Relaxed structures from a DFT study of the gas-phase silylation Pt(MeCp)(CH3)3 + SiH2Cl2 → Pt(SiHCl2)(MeCp)(CH3)2 + CH4

They can include metastable forms and fragments. Learned potentials proposed many of the starting structures.

A free molecule (8 C, 2 Cl, 14 H, 1 Pt and 1 Si atoms, singlet), relaxed in ωB97X-D3(BJ):
26
pbc="F F F"
Pt -0.088 0.463 -0.218
C -1.022 2.15 0.535
H -0.331 2.943 0.855
H -1.653 2.561 -0.267
H -1.656 1.875 1.39
C 1.092 1.765 -1.312
H 2.002 1.254 -1.662
H 0.5 2.081 -2.184
H 1.387 2.668 -0.761
C 0.377 -2.639 1.124
H 0.089 -2.312 2.133
H 1.469 -2.561 1.035
H 0.096 -3.699 1.011
C -0.313 -1.821 0.073
C 0.167 -1.56 -1.25
H 1.119 -1.902 -1.655
C -0.87 -0.874 -1.978
H -0.81 -0.549 -3.017
C -1.951 -0.655 -1.101
H -2.879 -0.135 -1.338
C -1.598 -1.205 0.185
H -2.231 -1.226 1.071
Cl 3.153 -0.176 1.114
Si 1.411 0.903 1.4
H 1.85 2.302 1.559
Cl 0.69 0.35 3.257

An intermediate (9 C, 2 Cl, 18 H, 1 Pt and 1 Si atoms, singlet), relaxed in ωB97X-D3(BJ):
31
pbc="F F F"
Pt 0.16 0.29 -0.95
C -1.224 0.54 -2.465
H -1.815 1.438 -2.226
H -0.747 0.692 -3.442
H -1.9 -0.323 -2.531
C 1.55 0.438 0.854
H 1.42 -0.277 1.672
H 0.956 1.327 1.092
H 2.591 0.789 0.795
C 0.719 2.272 -1.283
H 0.087 2.846 -0.586
H 0.512 2.602 -2.309
H 1.779 2.442 -1.054
C -1.651 0.568 2.736
H -2.008 0.095 3.664
H -2.425 1.263 2.379
H -0.759 1.163 3.002
C -1.318 -0.462 1.7
C -0.534 -1.629 1.911
H -0.092 -1.924 2.866
C -0.359 -2.281 0.694
H 0.197 -3.205 0.526
C -1.034 -1.538 -0.333
H -1.357 -1.984 -1.274
C -1.67 -0.409 0.334
H -2.47 0.208 -0.078
Cl 1.75 -2.412 -2.093
Si 2.125 -1.006 -0.598
H 2.591 -1.872 0.493
H 1.139 0.383 -2.131
Cl 3.788 -0.034 -1.367
